Relaxed structures from a DFT study of BuSH adsorbed on bare NiAl(110)

They can include metastable forms and reference structures, such as a clean host or a free molecule. Learned potentials proposed many of the starting structures, and made any amorphous part.

A slab (Al32C4H10Ni32S), relaxed in r2SCAN+rVV10 with the first 32 atoms held:
79
Lattice="11.4299 0 0 -5.7149 8.0822 0 0 0 27" pbc="T T F"
Al 1.429 0 5
Al 4.286 0 5
Al 7.144 0 5
Al 10.001 0 5
Ni 0 2.021 5
Ni 2.857 2.021 5
Ni 5.715 2.021 5
Ni 8.572 2.021 5
Al -1.429 4.041 5
Al 1.429 4.041 5
Al 4.286 4.041 5
Al 7.144 4.041 5
Ni -2.857 6.062 5
Ni 0 6.062 5
Ni 2.857 6.062 5
Ni 5.715 6.062 5
Ni 0 0 7.021
Ni 2.857 0 7.021
Ni 5.715 0 7.021
Ni 8.572 0 7.021
Al -1.429 2.021 7.021
Al 1.429 2.021 7.021
Al 4.286 2.021 7.021
Al 7.144 2.021 7.021
Ni -2.857 4.041 7.021
Ni 0 4.041 7.021
Ni 2.857 4.041 7.021
Ni 5.715 4.041 7.021
Al -4.286 6.062 7.021
Al -1.429 6.062 7.021
Al 1.429 6.062 7.021
Al 4.286 6.062 7.021
Al 1.435 0 9.039
Ni 0.008 2.014 8.997
Ni 2.864 2.028 9.015
Ni 5.704 2.013 9.005
Ni 8.569 2.013 9.035
Al -1.428 4.041 9.033
Al 1.43 4.044 9.034
Al 4.292 4.045 9.035
Al 7.138 4.041 9.033
Ni -2.858 6.054 9.016
Ni -0.007 6.069 9
Ni 2.859 6.072 9.048
Ni 5.723 6.069 9.006
Al -1.438 8.081 9.034
Al 7.165 0 9.084
Al 9.979 -0.001 9.089
Ni -0.001 4.037 10.946
Ni 8.574 4.03 10.945
Ni 2.86 4.053 10.946
Ni -0.042 8.079 10.937
Ni 0.038 0.003 10.952
Ni 2.858 0 10.957
Ni 5.715 4.042 10.951
Al -1.397 2.045 11.065
Al 1.442 2.033 11.126
Al 7.107 2.052 11.077
Al -4.278 6.05 11.142
Al 1.391 6.033 11.09
Al 4.325 6.037 11.093
Al -1.436 6.052 11.145
Ni 8.566 0.015 11.202
Al 4.285 2.03 11.152
S 2.675 8.017 13.438
H 11.236 0.045 13.466
H 7.26 0.601 13.755
H 9.592 1.989 13.849
H 2.236 0.341 14.127
H 0.578 2.226 14.317
C 9.548 1.025 14.365
C 10.918 0.384 14.464
C 0.533 1.361 14.992
C 1.91 0.72 15.099
H 5.155 7.572 15.094
H 9.102 1.178 15.35
H 2.655 1.44 15.444
H -3.814 7.962 15.798
H 0.219 1.752 15.966

A slab (Al32C4H10Ni32S), relaxed in r2SCAN+rVV10 with the first 32 atoms held:
79
Lattice="11.4299 0 0 -5.7149 8.0822 0 0 0 27" pbc="T T F"
Al 1.429 0 5
Al 4.286 0 5
Al 7.144 0 5
Al 10.001 0 5
Ni 0 2.021 5
Ni 2.857 2.021 5
Ni 5.715 2.021 5
Ni 8.572 2.021 5
Al -1.429 4.041 5
Al 1.429 4.041 5
Al 4.286 4.041 5
Al 7.144 4.041 5
Ni -2.857 6.062 5
Ni 0 6.062 5
Ni 2.857 6.062 5
Ni 5.715 6.062 5
Ni 0 0 7.021
Ni 2.857 0 7.021
Ni 5.715 0 7.021
Ni 8.572 0 7.021
Al -1.429 2.021 7.021
Al 1.429 2.021 7.021
Al 4.286 2.021 7.021
Al 7.144 2.021 7.021
Ni -2.857 4.041 7.021
Ni 0 4.041 7.021
Ni 2.857 4.041 7.021
Ni 5.715 4.041 7.021
Al -4.286 6.062 7.021
Al -1.429 6.062 7.021
Al 1.429 6.062 7.021
Al 4.286 6.062 7.021
Al 4.287 0 9.043
Al 10.001 0.004 9.043
Ni 0 2.023 9.006
Ni 2.854 2.019 9.008
Ni 5.72 2.019 9.009
Ni 8.571 2.023 9.011
Al -1.429 4.041 9.043
Al 1.426 4.044 9.037
Al 4.286 4.036 9.042
Al 7.147 4.043 9.034
Ni -2.856 6.061 9.01
Ni 0 6.061 9.01
Ni 2.873 6.062 9.042
Ni 5.698 6.062 9.04
Al -4.284 8.079 9.034
Al 1.426 8.08 9.034
Ni 2.854 0.001 10.95
Ni 8.565 -0.001 10.932
Ni 0 4.035 10.948
Ni 2.853 4.035 10.94
Ni 5.722 4.034 10.934
Ni 8.573 4.035 10.947
Ni -5.707 8.079 10.934
Ni 0.002 8.081 10.946
Al 1.424 2.017 11.128
Al 4.29 2.018 11.118
Al 7.145 2.017 11.139
Al 10 2.012 11.139
Al -4.272 6.055 11.113
Al -1.428 6.06 11.135
Al 1.413 6.059 11.124
Al 4.283 6.054 11.279
H 3.133 3.649 13.734
H 5.593 4.242 13.705
S 4.269 6.24 13.843
H 5.419 6.941 13.889
H 2.462 1.236 14.241
H 4.869 1.922 14.212
C 4.898 4.633 14.456
C 3.727 3.687 14.657
C 4.2 2.279 15.004
C 3.04 1.307 15.167
H 3.396 0.304 15.409
H 3.064 4.071 15.441
H 5.436 4.821 15.387
H 4.8 2.308 15.92
H 2.363 1.629 15.962

A slab (Al32C4H10Ni32S), relaxed in r2SCAN+rVV10 with the first 32 atoms held:
79
Lattice="11.4299 0 0 -5.7149 8.0822 0 0 0 27" pbc="T T F"
Al 1.429 0 5
Al 4.286 0 5
Al 7.144 0 5
Al 10.001 0 5
Ni 0 2.021 5
Ni 2.857 2.021 5
Ni 5.715 2.021 5
Ni 8.572 2.021 5
Al -1.429 4.041 5
Al 1.429 4.041 5
Al 4.286 4.041 5
Al 7.144 4.041 5
Ni -2.857 6.062 5
Ni 0 6.062 5
Ni 2.857 6.062 5
Ni 5.715 6.062 5
Ni 0 0 7.021
Ni 2.857 0 7.021
Ni 5.715 0 7.021
Ni 8.572 0 7.021
Al -1.429 2.021 7.021
Al 1.429 2.021 7.021
Al 4.286 2.021 7.021
Al 7.144 2.021 7.021
Ni -2.857 4.041 7.021
Ni 0 4.041 7.021
Ni 2.857 4.041 7.021
Ni 5.715 4.041 7.021
Al -4.286 6.062 7.021
Al -1.429 6.062 7.021
Al 1.429 6.062 7.021
Al 4.286 6.062 7.021
Al 1.429 0.001 9.033
Al 4.292 0.004 9.036
Al 7.137 0 9.032
Al 10.001 0 9.032
Ni -0.008 2.028 8.998
Ni 2.858 2.029 9.049
Ni 5.725 2.028 9.005
Ni 8.569 2.016 9.016
Al -1.438 4.041 9.035
Al 7.151 4.042 9.038
Ni -2.853 6.07 9.019
Ni -0.011 6.054 9.005
Ni 2.852 6.053 9.038
Ni 5.724 6.054 8.997
Al 1.45 4.041 9.084
Al 4.264 4.039 9.086
Ni 2.857 0.014 10.946
Ni -0.04 4.037 10.939
Ni 5.752 4.047 10.947
Ni 2.856 8.073 10.941
Ni 5.713 8.081 10.943
Ni 5.719 0.001 10.951
Ni -2.858 4.042 10.957
Al 1.387 1.993 11.087
Al 4.33 1.999 11.091
Al 9.992 2.013 11.14
Al -4.277 6.072 11.139
Al 1.389 6.09 11.085
Al 4.32 6.083 11.064
Al 7.147 2.014 11.151
Ni 2.853 4.063 11.194
Al -1.43 6.072 11.152
S 2.713 3.854 13.422
H 3.768 6.568 13.61
H 4.989 4.304 13.793
H 1.753 4.683 13.89
H 10.719 0.573 14.28
C 4.106 4.581 14.377
H 6.122 6.425 14.4
C 4.012 6.082 14.565
C 5.312 6.678 15.095
C 10.938 0.107 15.244
H 3.182 6.32 15.241
H 4.142 4.052 15.331
H 0.446 0.527 15.611
H 10.145 0.39 15.941
H 5.569 6.213 16.053

A slab (Al32C4H10Ni32S), relaxed in r2SCAN+rVV10 with the first 32 atoms held:
79
Lattice="11.4299 0 0 -5.7149 8.0822 0 0 0 27" pbc="T T F"
Al 1.429 0 5
Al 4.286 0 5
Al 7.144 0 5
Al 10.001 0 5
Ni 0 2.021 5
Ni 2.857 2.021 5
Ni 5.715 2.021 5
Ni 8.572 2.021 5
Al -1.429 4.041 5
Al 1.429 4.041 5
Al 4.286 4.041 5
Al 7.144 4.041 5
Ni -2.857 6.062 5
Ni 0 6.062 5
Ni 2.857 6.062 5
Ni 5.715 6.062 5
Ni 0 0 7.021
Ni 2.857 0 7.021
Ni 5.715 0 7.021
Ni 8.572 0 7.021
Al -1.429 2.021 7.021
Al 1.429 2.021 7.021
Al 4.286 2.021 7.021
Al 7.144 2.021 7.021
Ni -2.857 4.041 7.021
Ni 0 4.041 7.021
Ni 2.857 4.041 7.021
Ni 5.715 4.041 7.021
Al -4.286 6.062 7.021
Al -1.429 6.062 7.021
Al 1.429 6.062 7.021
Al 4.286 6.062 7.021
Al 4.287 0 9.043
Al 10 0.005 9.044
Ni 0.002 2.024 9.008
Ni 2.854 2.018 9.009
Ni 5.716 2.02 9.012
Ni 8.57 2.022 9.008
Al -1.429 4.041 9.043
Al 1.426 4.044 9.037
Al 4.286 4.036 9.041
Al 7.145 4.043 9.035
Ni -2.856 6.062 9.009
Ni 0.001 6.062 9.012
Ni 2.873 6.061 9.043
Ni 5.697 6.064 9.035
Al -4.283 8.08 9.032
Al 1.425 8.08 9.032
Ni 0.012 0.002 10.931
Ni 2.854 0.002 10.947
Ni 5.717 0.002 10.947
Ni 0 4.039 10.947
Ni 2.854 4.037 10.933
Ni 5.716 4.038 10.939
Ni 8.571 4.039 10.948
Ni 2.845 8.08 10.932
Al 1.427 2.021 11.139
Al 4.284 2.02 11.131
Al 7.147 2.019 11.127
Al 9.998 2.016 11.132
Al -4.275 6.058 11.102
Al -1.429 6.062 11.134
Al 1.417 6.061 11.13
Al 4.288 6.058 11.282
H 5.592 3.846 13.659
H 6.579 6.188 13.841
H 4.381 7.624 13.824
S 4.179 6.293 13.856
H 7.028 1.792 14.235
H 7.972 4.131 14.154
C 5.812 5.8 14.518
C 5.887 4.287 14.62
C 7.297 3.819 14.961
C 7.371 2.309 15.136
H 8.393 1.982 15.335
H 5.17 3.926 15.367
H 5.929 6.281 15.491
H 7.645 4.32 15.871
H 6.741 1.974 15.964

A slab (Al32C4H10Ni32S), relaxed in rev-vdW-DF2 with the first 32 atoms held:
79
Lattice="11.5225 0 0 -5.7612 8.1476 0 0 0 27.2187" pbc="T T F"
Al 1.441 0 5.04
Al 4.321 0 5.04
Al 7.202 0 5.04
Al 10.082 0 5.04
Ni 0 2.037 5.04
Ni 2.88 2.037 5.04
Ni 5.761 2.037 5.04
Ni 8.641 2.037 5.04
Al -1.441 4.074 5.04
Al 1.441 4.074 5.04
Al 4.321 4.074 5.04
Al 7.202 4.074 5.04
Ni -2.88 6.111 5.04
Ni 0 6.111 5.04
Ni 2.88 6.111 5.04
Ni 5.761 6.111 5.04
Ni 0 0 7.078
Ni 2.88 0 7.078
Ni 5.761 0 7.078
Ni 8.641 0 7.078
Al -1.441 2.037 7.078
Al 1.441 2.037 7.078
Al 4.321 2.037 7.078
Al 7.202 2.037 7.078
Ni -2.88 4.074 7.078
Ni 0 4.074 7.078
Ni 2.88 4.074 7.078
Ni 5.761 4.074 7.078
Al -4.321 6.111 7.078
Al -1.441 6.111 7.078
Al 1.441 6.111 7.078
Al 4.321 6.111 7.078
Al 1.448 0 9.112
Al 4.311 -0.001 9.109
Ni 0.008 2.03 9.065
Ni 2.886 2.045 9.085
Ni 5.75 2.029 9.073
Ni 8.638 2.027 9.107
Al -1.439 4.075 9.108
Al 1.441 4.076 9.11
Al 4.326 4.078 9.111
Al 7.196 4.075 9.109
Ni -2.881 6.103 9.085
Ni -0.005 6.118 9.069
Ni 2.882 6.123 9.119
Ni 5.767 6.119 9.074
Al 7.223 0 9.162
Al 10.06 -0.001 9.164
Ni 0.04 0.003 11.04
Ni 2.88 0 11.049
Ni 0 4.072 11.04
Ni 2.883 4.086 11.04
Ni 5.761 4.075 11.044
Ni 8.644 4.064 11.038
Ni -0.044 8.144 11.031
Al 1.454 2.049 11.229
Al -1.408 2.062 11.163
Al 7.164 2.067 11.178
Al -4.313 6.099 11.241
Al -1.449 6.102 11.246
Al 1.404 6.085 11.191
Al 4.359 6.087 11.193
Ni 8.641 0.016 11.286
Al 4.319 2.046 11.255
S 2.697 8.083 13.556
H 5.564 8.123 13.55
H 7.35 0.663 13.867
H 9.737 1.966 13.947
H 2.264 0.181 14.223
C 9.666 0.999 14.474
H 0.663 2.119 14.455
C 11.017 0.309 14.563
C 0.58 1.235 15.115
C 1.935 0.537 15.213
H 5.174 7.545 15.18
H 9.23 1.173 15.47
H 2.708 1.217 15.599
H -3.877 7.812 15.883
H 0.277 1.619 16.105

A slab (Al32C4H10Ni32S), relaxed in vdW-DF2 with the first 32 atoms held:
79
Lattice="11.7522 0 0 -5.8761 8.3101 0 0 0 27.7614" pbc="T T F"
Al 1.469 0 5.141
Al 4.407 0 5.141
Al 7.346 0 5.141
Al 10.283 0 5.141
Ni 0 2.078 5.141
Ni 2.938 2.078 5.141
Ni 5.876 2.078 5.141
Ni 8.814 2.078 5.141
Al -1.469 4.155 5.141
Al 1.469 4.155 5.141
Al 4.407 4.155 5.141
Al 7.346 4.155 5.141
Ni -2.938 6.233 5.141
Ni 0 6.233 5.141
Ni 2.938 6.233 5.141
Ni 5.876 6.233 5.141
Ni 0 0 7.219
Ni 2.938 0 7.219
Ni 5.876 0 7.219
Ni 8.814 0 7.219
Al -1.469 2.078 7.219
Al 1.469 2.078 7.219
Al 4.407 2.078 7.219
Al 7.346 2.078 7.219
Ni -2.938 4.155 7.219
Ni 0 4.155 7.219
Ni 2.938 4.155 7.219
Ni 5.876 4.155 7.219
Al -4.407 6.233 7.219
Al -1.469 6.233 7.219
Al 1.469 6.233 7.219
Al 4.407 6.233 7.219
Ni 0.001 2.068 9.234
Ni 5.873 2.069 9.241
Ni 0.001 6.242 9.239
Ni 5.876 6.242 9.241
Al 1.476 -0.001 9.303
Al 4.4 0 9.304
Ni 2.943 2.083 9.253
Ni 8.81 2.072 9.269
Al -1.467 4.159 9.302
Al 1.468 4.154 9.303
Al 4.412 4.155 9.304
Al 7.339 4.158 9.303
Ni -2.939 6.227 9.254
Ni 2.938 6.239 9.276
Al 7.375 0 9.372
Al 4.375 8.309 9.37
Ni 0.042 0.004 11.274
Ni 2.937 0.001 11.287
Ni 8.815 4.147 11.275
Ni 0 4.155 11.278
Ni 2.94 4.166 11.276
Ni 5.876 4.156 11.28
Ni -0.044 8.306 11.275
Al -1.437 2.102 11.394
Al 7.306 2.104 11.413
Al 1.434 6.21 11.423
Al 4.446 6.211 11.424
Ni 8.815 0.013 11.543
Al 1.482 2.089 11.462
Al 4.405 2.086 11.486
Al -4.401 6.223 11.476
Al -1.48 6.225 11.479
H 11.572 0.021 14.086
S 2.797 8.222 14.079
H 7.558 0.631 14.344
H 9.935 1.984 14.39
H 2.303 0.332 14.732
H 0.641 2.223 14.932
C 9.882 1.053 14.959
C 11.259 0.384 15.072
C 0.582 1.358 15.603
C 1.969 0.695 15.708
H 5.313 7.817 15.725
H 9.456 1.262 15.941
H 2.715 1.403 16.075
H -3.93 8.153 16.393
H 0.278 1.743 16.583
